Relaxed structures from a DFT study of the Si vacancy at the 90° Shockley partial in Si (Fd-3m)

They can include metastable forms and reference structures, such as a clean host or a free molecule. Learned potentials proposed many of the starting structures, and made any amorphous part.

The defect in the dipole's cell (Si575), relaxed in r2SCAN:
575
Lattice="18.8433 -18.9121 -0.0004 21.0148 18.9121 -0.0003 0 0 15.3992" pbc="T T T"
Si 16.469 -12.982 0.038
Si 23.086 -12.989 0.046
Si 18.682 -12.196 0.036
Si 25.258 -12.151 0.042
Si 11.937 -9.846 0.031
Si 18.646 -9.836 0.002
Si 14.175 -9.044 0.001
Si 9.704 -5.794 0.05
Si 31.859 -2.963 0.008
Si 30.737 5.799 0.043
Si 26.258 6.598 0.034
Si 32.964 6.67 0.043
Si 26.271 9.003 0.037
Si 21.787 9.846 0.007
Si 28.497 9.842 0.041
Si 21.754 12.207 0.03
Si 17.35 12.993 0.01
Si 23.971 12.992 0.047
Si 17.262 15.343 0.039
Si 21.01 -16.152 0.09
Si 16.573 -15.341 0.067
Si 7.474 -6.667 0.054
Si 9.692 -3.375 0.07
Si 5.067 -2.751 0.102
Si 38.012 -0.391 0.109
Si 35.788 0.417 0.112
Si 35.382 2.766 0.066
Si 8.646 2.902 0.131
Si 30.76 3.391 0.052
Si 4.342 3.569 0.098
Si 23.872 15.353 0.078
Si 19.436 16.156 0.059
Si 4.737 -0.394 0.25
Si 2.479 0.401 0.169
Si 31.576 -0.676 0.292
Si 9.085 0.622 0.533
Si 11.354 0.633 1.432
Si 29.563 -0.668 1.579
Si 15.741 -0.391 1.704
Si 13.146 -3.474 1.831
Si 28.701 -2.853 1.779
Si 15.445 -2.738 1.832
Si 18.005 0.396 1.778
Si 18.286 2.745 1.836
Si 11.773 2.916 1.791
Si 13.986 3.606 1.813
Si 14.048 5.947 1.847
Si 15.302 -9.833 1.929
Si 21.955 -9.836 1.926
Si 28.519 -9.783 1.872
Si 17.533 -9.05 1.922
Si 24.152 -9.022 1.917
Si 17.564 -6.687 1.886
Si 24.179 -6.673 1.887
Si 30.725 -6.743 1.861
Si 32.929 -5.999 1.925
Si 13.083 -5.857 1.884
Si 19.798 -5.897 1.884
Si 26.386 -5.882 1.864
Si 19.906 -3.538 1.853
Si 26.465 -3.532 1.854
Si 22.147 -2.737 1.856
Si 22.528 -0.402 1.868
Si 24.861 0.357 1.915
Si 25.025 2.706 1.915
Si 20.526 3.546 1.861
Si 20.632 5.905 1.886
Si 16.256 6.708 1.873
Si 22.869 6.687 1.907
Si 9.686 6.811 1.867
Si 16.279 9.052 1.899
Si 22.901 9.052 1.928
Si 11.895 9.844 1.868
Si 25.135 9.831 1.942
Si 18.477 9.852 1.914
Si 18.442 12.206 1.939
Si 17.7 -16.142 2.004
Si 19.897 -15.348 2.008
Si 13.111 -13.007 1.97
Si 19.792 -12.991 1.968
Si 15.333 -12.201 1.96
Si 21.99 -12.192 1.965
Si 10.814 -9.036 1.959
Si 10.826 -6.628 1.962
Si 6.319 -5.893 1.982
Si 32.886 -3.68 1.955
Si 6.245 -3.519 2.016
Si 35.015 -2.771 1.967
Si 8.465 -2.65 2.03
Si 32 2.667 1.98
Si 5.44 2.77 2.034
Si 27.357 3.298 2.001
Si 34.208 3.538 1.988
Si 7.568 3.666 2.044
Si 27.381 5.742 1.973
Si 7.509 5.999 1.974
Si 29.605 6.603 1.967
Si 29.611 9.015 1.963
Si 25.109 12.206 1.966
Si 20.641 13 1.958
Si 20.538 15.357 1.989
Si 22.735 16.149 2.009
Si 1.413 -0.402 2.091
Si 34.813 -0.408 2.061
Si 32.617 0.36 2.076
Si 39.019 0.408 2.069
Si 5.804 0.421 2.201
Si 8.084 -0.311 2.392
Si 12.373 -0.302 3.426
Si 14.667 0.41 3.605
Si 29.617 -3.69 3.745
Si 12.024 -2.645 3.747
Si 31.218 -0.544 3.694
Si 19.076 -0.402 3.707
Si 21.331 0.403 3.728
Si 14.995 2.756 3.73
Si 10.773 3.766 3.741
Si 25.227 -9.815 3.847
Si 14.167 -9.055 3.85
Si 20.851 -9.054 3.847
Si 27.421 -9.034 3.801
Si 14.194 -6.672 3.813
Si 20.877 -6.699 3.814
Si 27.42 -6.711 3.789
Si 29.625 -6.006 3.788
Si 16.448 -5.904 3.804
Si 23.088 -5.901 3.81
Si 23.17 -3.555 3.787
Si 16.546 -3.54 3.763
Si 18.807 -2.753 3.77
Si 25.38 -2.78 3.79
Si 31.752 -2.838 3.811
Si 21.61 2.753 3.784
Si 17.22 3.541 3.762
Si 23.876 3.531 3.806
Si 17.323 5.897 3.794
Si 23.975 5.895 3.828
Si 10.779 6.071 3.779
Si 19.54 6.697 3.812
Si 26.233 6.651 3.838
Si 12.995 6.755 3.776
Si 12.996 9.078 3.788
Si 19.571 9.055 3.837
Si 15.197 9.84 3.829
Si 21.011 -16.152 3.942
Si 16.559 -15.35 3.923
Si 16.46 -12.991 3.892
Si 23.086 -12.988 3.897
Si 18.674 -12.204 3.889
Si 25.257 -12.15 3.892
Si 11.928 -9.863 3.881
Si 18.638 -9.845 3.852
Si 7.476 -6.665 3.901
Si 9.705 -5.793 3.898
Si 9.695 -3.374 3.919
Si 35.363 2.758 3.929
Si 30.74 3.329 3.909
Si 4.343 3.57 3.949
Si 30.719 5.76 3.886
Si 32.949 6.645 3.892
Si 26.261 9.037 3.86
Si 21.788 9.844 3.853
Si 28.497 9.846 3.885
Si 15.166 12.174 3.858
Si 21.755 12.205 3.879
Si 17.343 12.999 3.867
Si 23.972 12.989 3.894
Si 17.247 15.35 3.898
Si 23.873 15.352 3.929
Si 19.423 16.159 3.921
Si 5.069 -2.752 3.952
Si 25.801 -0.477 3.953
Si 37.956 -0.395 4.011
Si 2.481 0.401 4.026
Si 35.699 0.403 4.041
Si 28.48 2.37 3.996
Si 8.648 2.901 3.981
Si 4.739 -0.395 4.102
Si 9.093 0.621 4.383
Si 28.015 -0.082 4.953
Si 11.362 0.633 5.282
Si 28.577 -2.569 5.505
Si 15.742 -0.393 5.557
Si 18.005 0.394 5.631
Si 11.777 2.916 5.64
Si 28.518 -9.787 5.72
Si 30.724 -6.767 5.697
Si 17.549 -6.698 5.736
Si 24.17 -6.673 5.738
Si 13.083 -5.857 5.733
Si 19.78 -5.909 5.734
Si 26.382 -5.896 5.718
Si 19.878 -3.551 5.705
Si 13.146 -3.474 5.681
Si 26.452 -3.547 5.695
Si 15.446 -2.74 5.683
Si 22.106 -2.747 5.708
Si 22.31 -0.394 5.686
Si 24.527 0.398 5.705
Si 18.284 2.743 5.685
Si 24.949 2.734 5.74
Si 20.52 3.545 5.709
Si 27.26 3.465 5.74
Si 13.991 3.604 5.663
Si 14.051 5.945 5.697
Si 20.632 5.904 5.735
Si 16.259 6.706 5.722
Si 9.686 6.808 5.716
Si 16.28 9.05 5.748
Si 11.898 9.826 5.712
Si 13.083 -13.032 5.822
Si 19.791 -12.992 5.819
Si 15.311 -12.22 5.81
Si 21.989 -12.194 5.816
Si 15.289 -9.848 5.779
Si 21.952 -9.837 5.776
Si 17.52 -9.062 5.772
Si 10.814 -9.034 5.807
Si 24.149 -9.022 5.769
Si 10.826 -6.627 5.81
Si 6.321 -5.893 5.83
Si 32.889 -5.93 5.755
Si 32.813 -3.58 5.779
Si 34.963 -2.749 5.807
Si 31.938 2.653 5.846
Si 34.17 3.507 5.846
Si 27.337 5.849 5.758
Si 7.509 5.997 5.822
Si 29.599 6.607 5.804
Si 22.866 6.692 5.753
Si 29.611 9.017 5.808
Si 22.901 9.055 5.775
Si 25.134 9.833 5.788
Si 18.478 9.853 5.764
Si 18.44 12.208 5.79
Si 25.111 12.207 5.814
Si 20.64 12.997 5.807
Si 20.535 15.354 5.839
Si 17.698 -16.144 5.855
Si 19.896 -15.349 5.859
Si 6.248 -3.519 5.864
Si 8.468 -2.65 5.879
Si 1.413 -0.405 5.945
Si 34.438 -0.429 5.869
Si 32.027 0.272 5.875
Si 39.02 0.408 5.926
Si 5.442 2.769 5.884
Si 7.57 3.665 5.893
Si 22.733 16.146 5.859
Si 5.809 0.421 6.051
Si 8.09 -0.311 6.241
Si 12.377 -0.302 7.279
Si 27.734 0.404 7.309
Si 29.584 -3.6 7.457
Si 14.672 0.409 7.46
Si 27.426 -9.035 7.649
Si 27.426 -6.713 7.634
Si 29.611 -5.942 7.56
Si 16.541 -3.541 7.619
Si 23.175 -3.541 7.633
Si 18.8 -2.754 7.629
Si 25.386 -2.739 7.613
Si 12.026 -2.645 7.598
Si 19.046 -0.401 7.585
Si 25.542 -0.382 7.631
Si 21.284 0.411 7.622
Si 14.997 2.755 7.582
Si 21.593 2.758 7.643
Si 17.222 3.537 7.614
Si 10.776 3.765 7.591
Si 17.326 5.893 7.642
Si 10.78 6.072 7.628
Si 12.998 6.753 7.626
Si 12.997 9.076 7.635
Si 16.45 -12.999 7.739
Si 23.087 -12.989 7.746
Si 18.666 -12.209 7.736
Si 25.259 -12.15 7.741
Si 11.926 -9.858 7.731
Si 18.633 -9.849 7.701
Si 25.229 -9.814 7.695
Si 14.165 -9.054 7.7
Si 20.847 -9.054 7.696
Si 7.477 -6.665 7.75
Si 14.193 -6.672 7.664
Si 20.872 -6.697 7.663
Si 16.446 -5.905 7.657
Si 23.083 -5.892 7.659
Si 9.707 -5.792 7.747
Si 31.745 -2.849 7.737
Si 28.325 2.688 7.686
Si 23.855 3.547 7.661
Si 30.707 5.781 7.745
Si 23.967 5.907 7.681
Si 19.541 6.695 7.663
Si 26.225 6.664 7.691
Si 32.94 6.653 7.743
Si 26.257 9.045 7.713
Si 19.573 9.054 7.685
Si 21.79 9.843 7.704
Si 28.497 9.846 7.733
Si 15.191 9.858 7.662
Si 15.15 12.2 7.678
Si 21.757 12.204 7.728
Si 17.331 13.011 7.708
Si 23.974 12.988 7.743
Si 17.222 15.366 7.736
Si 21.012 -16.154 7.79
Si 16.547 -15.36 7.769
Si 9.697 -3.374 7.768
Si 5.071 -2.753 7.8
Si 37.867 -0.401 7.804
Si 35.557 0.379 7.805
Si 35.344 2.749 7.77
Si 8.651 2.901 7.831
Si 30.694 3.363 7.751
Si 4.344 3.569 7.797
Si 23.876 15.349 7.776
Si 19.405 16.161 7.756
Si 2.489 0.4 7.871
Si 31.22 -0.578 8.025
Si 4.745 -0.396 7.95
Si 9.097 0.622 8.233
Si 28.979 -0.593 9.022
Si 11.366 0.634 9.133
Si 28.624 -2.872 9.436
Si 15.737 -0.392 9.422
Si 30.71 -6.721 9.506
Si 26.418 -3.579 9.528
Si 13.146 -3.473 9.534
Si 15.445 -2.739 9.539
Si 17.996 0.396 9.508
Si 18.281 2.744 9.544
Si 11.778 2.917 9.492
Si 13.993 3.604 9.515
Si 14.052 5.945 9.547
Si 11.89 9.86 9.539
Si 15.293 -9.841 9.629
Si 21.946 -9.845 9.624
Si 28.52 -9.785 9.568
Si 17.524 -9.057 9.622
Si 24.141 -9.035 9.616
Si 17.554 -6.694 9.587
Si 24.159 -6.692 9.583
Si 32.905 -5.965 9.613
Si 13.084 -5.854 9.585
Si 19.786 -5.903 9.586
Si 26.362 -5.916 9.556
Si 32.839 -3.635 9.647
Si 19.889 -3.545 9.558
Si 22.121 -2.739 9.561
Si 22.346 -0.386 9.553
Si 24.574 0.425 9.575
Si 24.946 2.761 9.594
Si 20.518 3.548 9.573
Si 27.244 3.509 9.616
Si 20.631 5.906 9.591
Si 27.328 5.877 9.628
Si 16.261 6.708 9.565
Si 22.865 6.694 9.611
Si 9.688 6.809 9.564
Si 16.28 9.053 9.581
Si 22.9 9.056 9.63
Si 25.134 9.835 9.645
Si 18.479 9.853 9.609
Si 18.438 12.209 9.628
Si 17.692 -16.148 9.696
Si 19.891 -15.354 9.704
Si 13.09 -13.02 9.669
Si 19.786 -12.997 9.665
Si 15.317 -12.212 9.659
Si 21.983 -12.2 9.663
Si 10.814 -9.028 9.658
Si 10.827 -6.623 9.662
Si 6.322 -5.894 9.68
Si 6.249 -3.52 9.713
Si 34.973 -2.754 9.672
Si 8.468 -2.651 9.728
Si 38.979 0.399 9.725
Si 31.944 2.668 9.694
Si 5.444 2.769 9.732
Si 34.173 3.521 9.687
Si 7.57 3.667 9.741
Si 7.511 6 9.671
Si 29.594 6.626 9.664
Si 29.611 9.029 9.662
Si 25.111 12.207 9.666
Si 20.639 12.998 9.651
Si 20.533 15.356 9.676
Si 22.732 16.143 9.701
Si 1.389 -0.408 9.764
Si 34.571 -0.413 9.8
Si 32.276 0.316 9.909
Si 5.815 0.421 9.897
Si 8.092 -0.311 10.089
Si 12.375 -0.3 11.135
Si 28.057 0.322 11.144
Si 14.669 0.412 11.322
Si 29.636 -6.026 11.448
Si 29.642 -3.72 11.388
Si 19.077 -0.399 11.448
Si 25.766 -0.393 11.396
Si 14.996 2.758 11.437
Si 10.773 3.766 11.441
Si 25.226 -9.819 11.545
Si 20.855 -9.047 11.545
Si 27.421 -9.039 11.497
Si 14.198 -6.667 11.515
Si 20.885 -6.688 11.513
Si 27.422 -6.718 11.48
Si 16.452 -5.9 11.508
Si 23.099 -5.884 11.506
Si 16.55 -3.537 11.471
Si 23.205 -3.528 11.481
Si 18.812 -2.75 11.483
Si 25.428 -2.736 11.459
Si 12.024 -2.643 11.45
Si 21.33 0.408 11.494
Si 28.4 2.656 11.497
Si 21.606 2.759 11.501
Si 17.222 3.542 11.47
Si 23.866 3.549 11.527
Si 17.324 5.9 11.493
Si 23.971 5.909 11.541
Si 10.778 6.073 11.478
Si 19.543 6.695 11.518
Si 12.992 6.766 11.467
Si 12.99 9.093 11.47
Si 19.573 9.054 11.535
Si 15.199 9.832 11.508
Si 15.171 12.16 11.524
Si 21.01 -16.154 11.634
Si 16.559 -15.349 11.615
Si 16.46 -12.989 11.587
Si 23.085 -12.991 11.594
Si 18.675 -12.201 11.585
Si 25.257 -12.154 11.59
Si 11.932 -9.849 11.581
Si 18.641 -9.841 11.55
Si 14.171 -9.048 11.55
Si 7.476 -6.66 11.603
Si 9.706 -5.789 11.599
Si 9.695 -3.373 11.62
Si 31.783 -2.893 11.597
Si 5.069 -2.754 11.647
Si 35.361 2.76 11.617
Si 30.731 3.387 11.601
Si 4.342 3.568 11.644
Si 30.722 5.799 11.595
Si 26.225 6.675 11.561
Si 32.953 6.665 11.592
Si 26.257 9.052 11.575
Si 21.791 9.841 11.558
Si 28.496 9.853 11.589
Si 21.756 12.203 11.576
Si 17.343 13 11.556
Si 23.974 12.982 11.597
Si 23.874 15.346 11.624
Si 17.25 15.352 11.582
Si 19.426 16.158 11.606
Si 37.95 -0.396 11.67
Si 2.479 0.398 11.696
Si 35.695 0.402 11.686
Si 8.648 2.902 11.68
Si 4.738 -0.397 11.785
Si 31.325 -0.615 11.935
Si 9.089 0.622 12.083
Si 29.112 -0.601 13.024
Si 11.355 0.635 12.984
Si 28.665 -2.881 13.313
Si 15.75 -0.391 13.275
Si 11.773 2.918 13.341
Si 28.518 -9.785 13.42
Si 30.733 -6.767 13.386
Si 17.564 -6.687 13.437
Si 24.17 -6.685 13.433
Si 13.085 -5.853 13.435
Si 19.798 -5.896 13.435
Si 26.375 -5.911 13.408
Si 26.449 -3.573 13.384
Si 13.148 -3.471 13.384
Si 19.91 -3.536 13.408
Si 15.448 -2.737 13.388
Si 22.152 -2.732 13.409
Si 22.477 -0.388 13.391
Si 18.018 0.396 13.365
Si 24.771 0.393 13.394
Si 18.29 2.747 13.397
Si 24.997 2.742 13.437
Si 20.531 3.543 13.431
Si 13.985 3.615 13.363
Si 20.636 5.903 13.446
Si 14.045 5.958 13.394
Si 16.257 6.708 13.418
Si 9.684 6.809 13.415
Si 16.279 9.05 13.439
Si 11.899 9.828 13.405
Si 17.705 -16.14 13.544
Si 13.102 -13.01 13.519
Si 19.793 -12.991 13.515
Si 15.328 -12.205 13.508
Si 21.99 -12.194 13.513
Si 15.3 -9.834 13.478
Si 21.952 -9.84 13.474
Si 17.532 -9.05 13.471
Si 10.817 -9.026 13.509
Si 24.147 -9.03 13.467
Si 10.828 -6.622 13.512
Si 32.932 -6.013 13.455
Si 6.318 -5.894 13.533
Si 32.901 -3.695 13.474
Si 35.013 -2.767 13.516
Si 31.976 2.67 13.542
Si 27.296 3.46 13.454
Si 34.196 3.531 13.537
Si 27.353 5.841 13.473
Si 7.508 5.997 13.522
Si 29.605 6.626 13.515
Si 22.873 6.686 13.474
Si 29.614 9.03 13.513
Si 22.902 9.051 13.487
Si 25.139 9.819 13.513
Si 18.478 9.851 13.459
Si 18.443 12.204 13.48
Si 25.111 12.198 13.526
Si 20.643 12.996 13.502
Si 20.542 15.352 13.529
Si 19.9 -15.347 13.553
Si 6.243 -3.519 13.564
Si 8.463 -2.651 13.579
Si 1.432 -0.403 13.618
Si 34.674 -0.413 13.637
Si 39.051 0.413 13.58
Si 5.438 2.768 13.581
Si 7.566 3.664 13.591
Si 22.738 16.145 13.551
Si 32.413 0.328 13.732
Si 5.797 0.419 13.745
Si 8.08 -0.312 13.938
Si 12.367 -0.301 14.979
Si 28.244 0.302 15.199
Si 14.658 0.414 15.159
Si 27.429 -6.709 15.338
Si 29.646 -6.026 15.309
Si 29.681 -3.718 15.255
Si 16.555 -3.534 15.317
Si 23.225 -3.52 15.334
Si 18.82 -2.748 15.326
Si 25.455 -2.728 15.316
Si 12.021 -2.645 15.298
Si 19.13 -0.4 15.29
Si 25.901 -0.401 15.312
Si 21.418 0.392 15.335
Si 14.992 2.761 15.28
Si 17.216 3.545 15.316
Si 10.771 3.767 15.291
Si 17.32 5.902 15.344
Si 10.777 6.073 15.329
Si 12.992 6.762 15.328
Si 12.993 9.086 15.34
Si 25.229 -9.816 15.396
Si 20.861 -9.042 15.395
Si 27.423 -9.032 15.35
Si 14.201 -6.664 15.363
Si 20.894 -6.683 15.363
Si 16.456 -5.898 15.356
Si 23.11 -5.877 15.357
Si 28.444 2.647 15.377
Si 21.637 2.746 15.352
Si 23.908 3.512 15.382
Si 23.989 5.878 15.395
Si 19.537 6.699 15.365
Si 19.57 9.057 15.386
Si 15.2 9.831 15.37
Si 15.176 12.16 15.392
